Relaxed structures from a DFT study of Si3H8 adsorbed on Sc/Si-terminated ScSi(010) (axes c < a < b)

They can include metastable forms and reference structures, such as a clean host or a free molecule. Learned potentials proposed many of the starting structures, and made any amorphous part.

A slab (H8Sc32Si35), relaxed in rev-vdW-DF2 with the first 32 atoms held:
75
Lattice="10.8048 0 0 -0.896 10.7675 0 0 0 25" pbc="T T F"
Sc 0.619 0.673 6
Sc 6.022 0.673 6
Sc 3.096 3.365 6
Sc 8.499 3.365 6
Sc 0.171 6.057 6
Sc 5.574 6.057 6
Sc 2.648 8.749 6
Sc 8.051 8.749 6
Si 3.321 0.673 6.562
Si 8.723 0.673 6.562
Si 0.395 3.365 6.562
Si 5.798 3.365 6.562
Si 2.873 6.057 6.562
Si 8.275 6.057 6.562
Si -0.053 8.749 6.562
Si 5.35 8.749 6.562
Si 4.559 2.019 8.182
Si 9.961 2.019 8.182
Si 1.634 4.711 8.182
Si 7.036 4.711 8.182
Si 4.111 7.403 8.182
Si 9.514 7.403 8.182
Si 1.186 10.095 8.182
Si 6.588 10.095 8.182
Sc 1.858 2.019 8.744
Sc 7.26 2.019 8.744
Sc 4.335 4.711 8.744
Sc 9.738 4.711 8.744
Sc 1.41 7.403 8.744
Sc 6.812 7.403 8.744
Sc 3.887 10.095 8.744
Sc 9.289 10.095 8.744
Sc 4.579 2.007 10.941
Sc 1.625 4.733 10.943
Sc 7.056 4.684 10.943
Sc 4.088 7.417 10.949
Sc 9.537 7.393 10.93
Sc 6.571 10.109 10.922
Sc 9.957 2.046 10.961
Sc 1.205 10.095 10.962
Si 6.777 7.357 11.425
Si 9.323 10.139 11.417
Si 1.869 2.036 11.462
Si 4.339 4.71 11.465
Si 7.279 2.01 11.566
Si 9.735 4.721 11.557
Si 1.403 7.423 11.567
Si 3.89 10.088 11.556
Si 8.05 8.759 12.797
Si 0.628 0.682 13.038
Si 3.124 3.388 13.1
Si 5.563 6.034 13.115
Si 6.03 0.654 13.193
Si 8.505 3.38 13.214
Si 0.165 6.058 13.187
Si 2.646 8.753 13.225
Sc 5.787 3.37 13.601
Sc 2.883 6.038 13.605
Sc 3.273 0.714 13.66
Sc 0.453 3.313 13.687
Sc 8.246 6.206 13.687
Sc 5.505 8.712 13.696
Sc 8.776 0.501 13.778
Sc -0.235 8.797 13.796
H 6.768 7.722 15.105
H 9.059 7.768 15.137
Si 7.858 8.882 15.425
H 9.787 1.091 15.496
H 3.145 1.382 15.59
H 1.175 3.241 15.614
Si 0.077 -0.001 15.831
Si 1.666 1.764 15.948
H 7.9 8.644 16.926
H 9.572 10.543 17.279
H 2.002 2.103 17.377

A slab (H8Sc32Si35), relaxed in rev-vdW-DF2 with the first 32 atoms held:
75
Lattice="10.8048 0 0 -0.896 10.7675 0 0 0 25" pbc="T T F"
Sc 0.619 0.673 6
Sc 6.022 0.673 6
Sc 3.096 3.365 6
Sc 8.499 3.365 6
Sc 0.171 6.057 6
Sc 5.574 6.057 6
Sc 2.648 8.749 6
Sc 8.051 8.749 6
Si 3.321 0.673 6.562
Si 8.723 0.673 6.562
Si 0.395 3.365 6.562
Si 5.798 3.365 6.562
Si 2.873 6.057 6.562
Si 8.275 6.057 6.562
Si -0.053 8.749 6.562
Si 5.35 8.749 6.562
Si 4.559 2.019 8.182
Si 9.961 2.019 8.182
Si 1.634 4.711 8.182
Si 7.036 4.711 8.182
Si 4.111 7.403 8.182
Si 9.514 7.403 8.182
Si 1.186 10.095 8.182
Si 6.588 10.095 8.182
Sc 1.858 2.019 8.744
Sc 7.26 2.019 8.744
Sc 4.335 4.711 8.744
Sc 9.738 4.711 8.744
Sc 1.41 7.403 8.744
Sc 6.812 7.403 8.744
Sc 3.887 10.095 8.744
Sc 9.289 10.095 8.744
Sc 4.548 2.01 10.938
Sc 9.951 2.029 10.93
Sc 7.038 4.71 10.917
Sc 4.115 7.399 10.95
Sc 9.523 7.415 10.937
Sc 1.185 10.097 10.918
Sc 1.629 4.705 10.952
Sc 6.595 10.101 10.952
Si 1.849 2.02 11.477
Si 7.254 2.023 11.516
Si 4.327 4.695 11.49
Si 9.734 4.718 11.516
Si 1.411 7.397 11.512
Si 6.828 7.413 11.49
Si 3.894 10.095 11.512
Si 9.289 10.104 11.476
Si 5.594 6.039 13.037
Si 0.605 0.687 13.142
Si 3.078 3.319 13.146
Si 8.507 3.358 13.145
Si 2.613 8.783 13.118
Si 8.096 8.772 13.145
Si 6.007 0.675 13.159
Si 0.17 6.072 13.16
Sc 8.711 0.649 13.614
Sc 3.297 0.685 13.587
Sc 0.419 3.379 13.614
Sc 5.769 3.397 13.649
Sc 8.242 6.084 13.649
Sc -0.065 8.772 13.587
Sc 2.932 6.067 13.714
Sc 5.346 8.69 13.713
H 3.958 7.545 15.164
H 2.539 5.104 15.372
H 6.275 9.166 15.368
H 5.651 3.876 15.581
Si 4.163 4.574 15.626
H 7.759 6.168 15.583
Si 6.939 7.593 15.624
Si 4.807 6.768 16.253
H 3.668 3.751 16.778
H 7.722 8.159 16.772
H 4.16 7.361 17.478

A slab (H8Sc32Si35), relaxed in rev-vdW-DF2 with the first 32 atoms held:
75
Lattice="10.8048 0 0 -0.896 10.7675 0 0 0 25" pbc="T T F"
Sc 0.619 0.673 6
Sc 6.022 0.673 6
Sc 3.096 3.365 6
Sc 8.499 3.365 6
Sc 0.171 6.057 6
Sc 5.574 6.057 6
Sc 2.648 8.749 6
Sc 8.051 8.749 6
Si 3.321 0.673 6.562
Si 8.723 0.673 6.562
Si 0.395 3.365 6.562
Si 5.798 3.365 6.562
Si 2.873 6.057 6.562
Si 8.275 6.057 6.562
Si -0.053 8.749 6.562
Si 5.35 8.749 6.562
Si 4.559 2.019 8.182
Si 9.961 2.019 8.182
Si 1.634 4.711 8.182
Si 7.036 4.711 8.182
Si 4.111 7.403 8.182
Si 9.514 7.403 8.182
Si 1.186 10.095 8.182
Si 6.588 10.095 8.182
Sc 1.858 2.019 8.744
Sc 7.26 2.019 8.744
Sc 4.335 4.711 8.744
Sc 9.738 4.711 8.744
Sc 1.41 7.403 8.744
Sc 6.812 7.403 8.744
Sc 3.887 10.095 8.744
Sc 9.289 10.095 8.744
Sc 4.547 2.03 10.94
Sc 9.951 2.002 10.932
Sc 1.646 4.699 10.94
Sc 7.047 4.728 10.932
Sc 4.127 7.414 10.932
Sc 9.519 7.397 10.928
Sc 1.17 10.082 10.932
Sc 6.582 10.1 10.928
Si 1.848 2.008 11.505
Si 7.252 2.026 11.506
Si 4.345 4.721 11.506
Si 9.746 4.703 11.505
Si 1.418 7.394 11.506
Si 6.819 7.41 11.476
Si 3.879 10.102 11.506
Si 9.282 10.087 11.476
Si 0.581 0.631 13.149
Si 6.015 0.679 13.146
Si 3.097 3.363 13.132
Si 8.499 3.365 13.138
Si 0.177 6.051 13.145
Si 5.611 6.098 13.149
Si 2.649 8.747 13.138
Si 8.051 8.748 13.142
Sc 3.276 0.695 13.641
Sc 8.722 0.665 13.589
Sc 0.422 3.323 13.641
Sc 5.771 3.407 13.642
Sc 2.917 6.033 13.641
Sc 8.276 6.065 13.589
Sc -0.061 8.746 13.589
Sc 5.358 8.751 13.589
H 2.975 0.787 15.566
H 0.555 3.048 15.568
H 5.652 3.697 15.567
H 3.193 5.915 15.569
Si 1.797 1.952 15.742
Si 4.391 4.771 15.744
H 0.955 1.048 16.602
H 5.219 5.686 16.606
Si 3.104 3.351 17.122
H 4.01 2.515 17.978
H 2.213 4.17 18.01

A slab (H8Sc32Si35), relaxed in rev-vdW-DF2 with the first 32 atoms held:
75
Lattice="10.8048 0 0 -0.896 10.7675 0 0 0 25" pbc="T T F"
Sc 0.619 0.673 6
Sc 6.022 0.673 6
Sc 3.096 3.365 6
Sc 8.499 3.365 6
Sc 0.171 6.057 6
Sc 5.574 6.057 6
Sc 2.648 8.749 6
Sc 8.051 8.749 6
Si 3.321 0.673 6.562
Si 8.723 0.673 6.562
Si 0.395 3.365 6.562
Si 5.798 3.365 6.562
Si 2.873 6.057 6.562
Si 8.275 6.057 6.562
Si -0.053 8.749 6.562
Si 5.35 8.749 6.562
Si 4.559 2.019 8.182
Si 9.961 2.019 8.182
Si 1.634 4.711 8.182
Si 7.036 4.711 8.182
Si 4.111 7.403 8.182
Si 9.514 7.403 8.182
Si 1.186 10.095 8.182
Si 6.588 10.095 8.182
Sc 1.858 2.019 8.744
Sc 7.26 2.019 8.744
Sc 4.335 4.711 8.744
Sc 9.738 4.711 8.744
Sc 1.41 7.403 8.744
Sc 6.812 7.403 8.744
Sc 3.887 10.095 8.744
Sc 9.289 10.095 8.744
Sc 4.551 2.026 10.944
Sc 1.637 4.712 10.899
Sc 9.5 7.414 10.911
Sc 6.602 10.082 10.941
Sc 9.964 2.002 10.95
Sc 7.017 4.707 10.955
Sc 4.132 7.401 10.951
Sc 1.187 10.125 10.961
Si 1.829 2.03 11.532
Si 7.264 2.013 11.502
Si 4.335 4.735 11.524
Si 9.693 4.666 11.453
Si 6.815 7.381 11.53
Si 1.451 7.453 11.459
Si 3.891 10.089 11.503
Si 9.311 10.097 11.538
Si 0.171 6.05 12.818
Si 6.033 0.657 13.126
Si 3.071 3.397 13.054
Si 8.485 3.354 13.148
Si 0.622 0.688 13.209
Si 5.582 6.048 13.192
Si 8.055 8.739 13.152
Si 2.658 8.772 13.158
Sc 8.725 0.669 13.609
Sc 5.354 8.739 13.608
Sc 3.369 0.761 13.706
Sc 5.708 3.292 13.727
Sc 8.409 6.052 13.713
Sc -0.043 8.614 13.713
Sc 0.415 3.555 13.822
Sc 2.691 6.05 13.817
H 9.899 7.269 15.136
H 10.108 5.02 15.231
Si 0.332 6.233 15.502
H 3.025 1.165 15.616
H 3.407 5.324 15.636
H 5.522 3.386 15.692
Si 4.108 2.425 15.846
Si 2.453 4.125 15.934
H 0.103 6.28 17.007
H 4.563 1.892 17.177
H 2.039 4.513 17.34
